Relaxed point defects in Ag2GeTe2S (Cmc21)

Each is one defect in a periodic cell, named by the atoms that it adds and removes. Nearby atoms may have rearranged, and its site needn't be the most stable one. Unless it was free, the lattice is the bulk crystal's, which may come from another functional.

One interstitial K atom (Ag16Ge8KS8Te16, charge +1), relaxed in r2SCAN+rVV10:
49
Lattice="0 -7.3516 6.824 0 -7.3516 -6.824 13.1022 0 0" pbc="T T T"
Ag 0.528 -7.402 -5.565
S 6.592 -6.334 -4.49
Te 8.659 -9.676 -4.109
Te 4.381 -9.452 -4.12
Te 10.981 -5.946 -4.055
Te 2.205 -5.945 -3.893
Ag 11.214 -8.634 -3.52
Ag 4.945 -4.858 -3.397
Ag 8.319 -4.925 -3.396
Ag 1.721 -8.697 -3.309
Ge 6.591 -8.381 -3.347
Ge 0.018 -4.751 -3.333
Te 5.58 -11.656 -1.351
S 0.12 -12.002 -0.974
S 6.613 -8.299 -0.933
S 13.051 -4.864 -0.938
Te 11.027 -8.716 -0.769
Te 9.17 -12.371 -0.688
Te 4.513 -5 -0.686
Te 8.726 -4.912 -0.698
Te 2.15 -8.734 -0.632
Te 10.993 -1.417 -0.62
K 2.894 -13.149 -0.468
Te 2.178 -1.753 -0.425
Ge 6.943 -13.424 -0.086
Ag 8.512 -9.729 -0.079
Ge 6.657 -6.211 0.012
Ag 1.98 -6.051 -0.03
Ag 11.123 -6.108 0.043
Ag 8.288 -2.268 -0.005
Ag 11.508 -13.494 0.05
Ge 0.001 -9.92 0.056
Ge 13.031 -2.797 0.054
Ag 5.194 -2.469 0.124
Ag 4.637 -9.621 0.205
S 6.55 -6.266 2.384
S 0.036 -10 2.506
S 13.049 -2.789 2.452
Te 8.687 -9.652 2.657
Te 2.021 -6.117 2.753
Te 10.933 -6.088 2.761
Te 4.396 -9.579 2.879
Ag 4.42 -4.873 2.991
Ge 6.598 -8.379 3.358
Ag 11.227 -8.726 3.474
Ag 8.426 -4.975 3.466
Ge 13.021 -4.851 3.501
Ag 1.811 -8.669 3.743
S 6.574 -8.156 5.73

One interstitial K atom (Ag16Ge8KS8Te16, charge -1), relaxed in r2SCAN+rVV10:
49
Lattice="0 -7.3516 6.824 0 -7.3516 -6.824 13.1022 0 0" pbc="T T T"
S 6.519 -6.273 -4.509
Te 8.868 -9.158 -4.263
Te 4.257 -9.252 -4.224
Te 2.136 -5.889 -4.028
Te 10.962 -5.935 -4.032
Ge 6.55 -8.217 -3.522
Ag 8.286 -4.958 -3.41
Ag 4.804 -4.912 -3.389
Ge 13.087 -4.676 -3.422
Ag 1.572 -8.501 -3.272
Ag 11.609 -8.532 -3.275
Ag 3.773 -11.459 -2.728
Ag 9.358 -11.296 -2.653
S 6.547 -8.59 -1.254
S 13.096 -11.972 -1.054
S 13.078 -4.721 -1.013
S 6.564 -1.382 -0.944
Te 11.064 -1.317 -0.861
Te 2.079 -1.327 -0.849
Te 4.563 -5.248 -0.711
Te 8.528 -5.242 -0.713
Te 2.137 -8.675 -0.6
Te 10.99 -8.684 -0.618
Te 4.312 -12.766 -0.396
Te 8.762 -12.691 -0.366
Ag 4.661 -10.014 -0.393
Ag 8.421 -9.932 -0.292
Ag 1.978 -5.919 -0.125
Ag 11.097 -5.925 -0.064
Ge 0.014 -2.607 -0.099
Ag 4.415 -2.562 -0.12
Ag 8.732 -2.554 -0.149
Ag 11.546 -13.511 0.148
Ge 0.011 -9.922 0.058
Ag 1.484 -13.55 0.174
Ge 6.545 -6.828 0.297
K 6.6 -4.081 1.87
S 0.043 -2.704 2.317
S 0.002 -9.893 2.447
Te 4.487 -9.734 2.447
Te 8.661 -9.746 2.502
Te 2.165 -5.91 2.64
Te 10.872 -5.846 2.683
Ag 2.072 -8.614 3.211
Ag 11.07 -8.553 3.199
Ge 13.092 -4.815 3.32
S 6.569 -6.513 3.423
Ge 6.56 -8.754 3.545
Ge 6.558 -6.399 5.679

One interstitial K atom (Ag16Ge8KS8Te16, atomic moments summing to 0.7 μB), loosely relaxed in r2SCAN+rVV10:
49
Lattice="0 -7.3516 6.824 0 -7.3516 -6.824 13.1022 0 0" pbc="T T T"
Ag 0.567 -7.408 -5.568
S 6.586 -6.316 -4.728
Te 4.43 -9.379 -4.177
Te 8.581 -9.602 -4.125
Te 10.931 -5.9 -4.021
Te 2.214 -5.938 -3.894
Ag 11.135 -8.622 -3.662
Ag 8.183 -4.951 -3.406
Ag 5.059 -4.887 -3.426
Ag 1.822 -8.747 -3.333
Ge 0.015 -4.76 -3.342
Ge 6.58 -8.197 -3.17
Te 5.551 -11.563 -1.446
S 0.141 -12.034 -0.967
Te 11.059 -8.733 -0.862
S 13.047 -4.901 -0.937
Te 9.203 -12.341 -0.797
Te 4.559 -5.059 -0.711
Te 8.649 -4.919 -0.707
Te 2.158 -8.745 -0.636
S 6.616 -8.421 -0.599
Te 10.98 -1.424 -0.578
K 2.974 -13.264 -0.532
Te 2.174 -1.833 -0.386
Ge 6.937 -13.276 -0.174
Ge 0.006 -9.934 0.042
Ag 8.645 -9.757 0.035
Ag 11.044 -6.121 -0.045
Ag 2.028 -6.048 -0.042
Ag 8.247 -2.222 -0.031
Ag 11.49 -13.494 0.102
Ge 6.659 -6.304 0.122
Ge 13.005 -2.843 0.076
Ag 5.255 -2.513 0.083
Ag 4.557 -9.731 0.313
S 0.041 -10.004 2.509
S 6.529 -6.203 2.457
S 13.057 -2.796 2.477
Te 1.996 -6.154 2.75
Te 10.956 -6.126 2.692
Te 8.696 -9.644 2.776
Ag 4.323 -4.78 2.921
Te 4.404 -9.589 2.986
Ag 8.509 -4.915 3.339
Ge 6.598 -8.329 3.386
Ag 11.255 -8.735 3.522
Ge 13.008 -4.867 3.502
Ag 1.793 -8.699 3.784
S 6.536 -8.058 5.713
